Relaxed surfaces of ScS4Ca4As (P4/nmm)

Miller indices refer to the conventional cell with roughly a = 4.0 Å, c = 28.4 Å. A slab's termination, or an adsorbate's site, needn't be the most stable one. Unless it was free, the lattice is the bulk crystal's, which may come from another functional.

A (001) slab (2 As, 8 Ca, 8 S and 2 Sc atoms), relaxed in r2SCAN with the first 12 atoms held:
20
Lattice="3.9886 0 0 0 3.9886 0 0 0 40.5158" pbc="T T F"
As 0.997 0.997 13.006
Sc 2.991 2.991 13.077
S 2.991 2.991 15.818
Ca 0.997 0.997 15.872
S 0.997 0.997 18.718
Ca 2.991 2.991 18.701
Ca 0.997 0.997 21.569
S 2.991 2.991 21.564
S 0.997 0.997 24.425
Ca 2.991 2.991 24.423
Ca 0.997 0.997 27.283
S 2.991 2.991 27.281
S 0.997 0.997 7.551
Ca 2.991 2.991 7.567
Sc 0.997 0.997 10.292
As 2.991 2.991 10.383
S 0.997 0.997 30.132
Ca 2.991 2.991 30.155
Ca 0.997 0.997 32.926
S 2.991 2.991 33.024

A (001) slab (2 As, 8 Ca, 8 S and 2 Sc atoms), relaxed in r2SCAN:
20
Lattice="3.9886 0 0 0 3.9886 0 0 0 40.4882" pbc="T T F"
S 2.991 2.991 7.486
Ca 0.997 0.997 7.587
S 0.997 0.997 10.383
Ca 2.991 2.991 10.353
Ca 0.997 0.997 13.24
S 2.991 2.991 13.216
S 0.997 0.997 16.118
Ca 2.991 2.991 16.062
Sc 0.997 0.997 18.861
As 2.991 2.991 18.93
As 0.997 0.997 21.558
Sc 2.991 2.991 21.627
Ca 0.997 0.997 24.426
S 2.991 2.991 24.37
Ca 2.991 2.991 27.249
S 0.997 0.997 27.272
Ca 0.997 0.997 30.135
S 2.991 2.991 30.105
Ca 2.991 2.991 32.901
S 0.997 0.997 33.002

A (110) slab (8 As, 32 Ca, 32 S and 8 Sc atoms), relaxed in r2SCAN:
80
Lattice="5.6408 0 0 0 28.3242 0 0 0 23.4811" pbc="T T F"
S 0 7.023 7.442
S 2.82 9.869 7.437
S 0 12.734 7.437
S 2.82 15.59 7.437
S 0 18.455 7.437
S 2.82 21.301 7.442
S 2.82 4.092 7.464
Ca 0 4.168 7.531
Ca 2.82 7.004 7.534
Ca 0 9.877 7.537
Ca 2.82 12.732 7.536
Ca 0 15.593 7.536
Ca 2.82 18.447 7.537
Ca 0 21.32 7.534
S 0 24.232 7.464
Ca 2.82 24.156 7.531
As 0 1.29 7.572
As 2.82 27.034 7.572
Sc 2.82 1.377 7.797
Sc 0 26.947 7.797
Sc 0 1.413 10.327
S 0 4.148 10.332
Ca 2.82 4.214 10.311
Ca 0 7.023 10.292
S 2.82 7.039 10.326
S 0 9.879 10.328
Ca 2.82 9.885 10.293
Ca 0 12.734 10.294
S 2.82 12.736 10.327
S 0 15.588 10.327
Ca 2.82 15.59 10.294
Ca 0 18.439 10.293
S 2.82 18.445 10.328
S 0 21.285 10.326
Ca 2.82 21.301 10.292
Ca 0 24.111 10.311
S 2.82 24.176 10.332
Sc 2.82 26.911 10.327
As 2.82 1.33 10.419
As 0 26.994 10.419
As 0 1.33 13.062
S 2.82 4.148 13.15
S 0 24.176 13.15
As 2.82 26.994 13.062
Sc 2.82 1.413 13.154
Ca 0 4.214 13.17
S 0 7.039 13.155
Ca 2.82 7.023 13.189
Ca 0 9.885 13.188
S 2.82 9.879 13.153
S 0 12.736 13.154
Ca 2.82 12.734 13.187
Ca 0 15.59 13.187
S 2.82 15.588 13.154
S 0 18.445 13.153
Ca 2.82 18.439 13.188
Ca 0 21.301 13.189
S 2.82 21.285 13.155
Ca 2.82 24.111 13.17
Sc 0 26.911 13.154
Sc 0 1.377 15.684
Sc 2.82 26.947 15.684
As 2.82 1.29 15.909
Ca 2.82 4.168 15.95
Ca 0 7.004 15.947
Ca 2.82 9.877 15.944
Ca 0 12.732 15.945
Ca 2.82 15.593 15.945
Ca 0 18.447 15.944
Ca 2.82 21.32 15.947
Ca 0 24.156 15.95
As 0 27.034 15.909
S 0 4.092 16.017
S 2.82 7.023 16.039
S 0 9.869 16.044
S 2.82 12.734 16.044
S 0 15.59 16.044
S 2.82 18.455 16.044
S 0 21.301 16.039
S 2.82 24.232 16.017

A (111) slab (8 As, 32 Ca, 32 S and 8 Sc atoms), relaxed in r2SCAN:
80
Lattice="5.6408 0 0 2.8204 28.4642 0 0 0 25.963" pbc="T T F"
S 5.641 15.624 7.319
Ca 2.82 15.739 7.448
S 2.82 18.422 7.693
Ca 5.641 18.355 7.779
S 5.641 21.176 7.982
Ca 2.82 21.205 8.08
S 2.82 24.055 8.305
Ca 5.641 23.966 8.365
As 5.641 26.803 8.702
Sc 2.82 26.689 8.919
As 5.641 0.891 8.972
Sc 2.82 0.956 9.207
S 2.82 3.673 9.155
Ca 5.641 3.742 9.231
S 5.641 6.568 9.446
Ca 2.82 6.535 9.539
S 2.82 9.364 9.753
Ca 5.641 9.367 9.85
S 5.641 12.165 10.053
S 2.82 15.032 10.137
Ca 5.641 15.019 10.072
Ca 2.82 12.134 10.162
Ca 2.82 17.964 10.519
S 5.641 17.952 10.539
S 2.82 20.798 10.842
Ca 5.641 20.81 10.807
Ca 2.82 23.604 11.127
S 5.641 23.667 11.148
Sc 5.641 26.378 11.429
As 2.82 26.451 11.53
Sc 5.641 0.718 11.724
As 2.82 0.625 11.808
S 5.641 3.427 12.014
Ca 2.82 3.496 12.003
S 2.82 6.294 12.317
Ca 5.641 6.281 12.283
Ca 2.82 9.128 12.612
S 5.641 9.12 12.634
S 2.82 11.966 12.937
Ca 5.641 11.972 12.887
S 5.641 14.821 13.026
Ca 2.82 14.815 13.076
S 2.82 17.667 13.329
Ca 5.641 17.659 13.351
S 5.641 20.493 13.646
Ca 2.82 20.507 13.68
S 2.82 23.361 13.949
Ca 5.641 23.292 13.96
Sc 2.82 26.07 14.239
As 5.641 26.163 14.155
As 5.641 0.336 14.433
Sc 2.82 0.41 14.534
S 2.82 3.121 14.815
Ca 5.641 3.184 14.836
S 5.641 5.99 15.121
Ca 2.82 5.978 15.156
S 2.82 8.836 15.424
Ca 5.641 8.823 15.444
S 5.641 11.755 15.826
Ca 5.641 14.654 15.801
Ca 2.82 11.769 15.891
S 2.82 14.622 15.91
Ca 2.82 17.42 16.113
S 5.641 17.424 16.21
Ca 5.641 20.253 16.424
S 2.82 20.22 16.517
Ca 2.82 23.046 16.732
S 5.641 23.114 16.808
Sc 5.641 25.832 16.756
Sc 5.641 0.099 17.044
As 2.82 25.896 16.991
As 5.641 28.448 17.261
Ca 2.82 2.821 17.598
S 5.641 2.733 17.658
Ca 5.641 5.583 17.883
S 2.82 5.611 17.981
Ca 2.82 8.432 18.184
S 5.641 8.366 18.27
Ca 5.641 11.049 18.515
S 2.82 11.163 18.644

A (112) slab (8 As, 32 Ca, 32 S and 8 Sc atoms), relaxed in r2SCAN:
80
Lattice="5.6408 0 0 0 28.8804 0 0 0 26.1121" pbc="T T F"
S 2.82 6.872 7.358
Ca 0 6.967 7.485
S 0 9.608 7.991
S 0 24.312 7.985
Ca 2.82 9.541 8.077
Ca 2.82 24.267 8.074
S 2.82 12.322 8.561
Ca 0 12.314 8.664
As 2.82 26.921 8.746
Sc 0 26.726 8.923
S 0 15.069 9.149
Ca 2.82 15.041 9.247
As 0 0.487 9.271
Sc 2.82 0.562 9.518
S 2.82 3.187 9.746
S 2.82 17.805 9.734
Ca 0 17.785 9.83
Ca 0 3.226 9.852
Ca 2.82 6.037 10.039
S 0 6.066 10.116
S 0 20.528 10.302
Ca 2.82 20.495 10.421
Ca 0 23.327 10.648
S 2.82 23.372 10.702
Ca 0 8.908 10.77
S 2.82 8.885 10.788
Ca 2.82 11.687 11.348
S 0 11.687 11.381
Sc 2.82 26.162 11.385
As 0 26.17 11.484
Ca 0 14.472 11.947
Sc 0 0.016 11.992
S 2.82 14.464 11.974
As 2.82 28.811 12.067
S 0 2.699 12.583
Ca 2.82 2.774 12.565
Ca 2.82 17.245 12.552
S 0 17.251 12.573
Ca 0 5.529 13.006
S 2.82 5.559 12.955
Ca 0 20.046 13.107
S 2.82 20.016 13.157
S 0 8.325 13.539
Ca 2.82 22.801 13.547
S 0 22.877 13.529
Ca 2.82 8.33 13.56
As 2.82 25.644 14.045
S 2.82 11.111 14.138
Sc 0 25.559 14.12
Ca 0 11.103 14.165
As 0 28.285 14.628
S 0 13.888 14.731
Sc 2.82 28.293 14.727
Ca 2.82 13.888 14.764
Ca 0 16.668 15.342
S 2.82 16.69 15.325
S 2.82 2.203 15.41
Ca 0 2.249 15.464
Ca 2.82 5.08 15.691
S 0 5.047 15.81
S 0 19.509 15.996
Ca 2.82 19.539 16.073
Ca 0 7.79 16.282
Ca 0 22.349 16.26
S 2.82 7.77 16.379
S 2.82 22.389 16.366
Sc 2.82 25.014 16.594
As 0 25.088 16.841
Ca 2.82 10.534 16.865
S 0 10.506 16.963
Sc 0 27.73 17.189
Ca 0 13.261 17.448
As 2.82 27.535 17.366
S 2.82 13.253 17.551
Ca 2.82 1.309 18.039
Ca 2.82 16.034 18.035
S 0 1.263 18.127
S 0 15.968 18.121
Ca 0 18.608 18.627
S 2.82 18.703 18.754
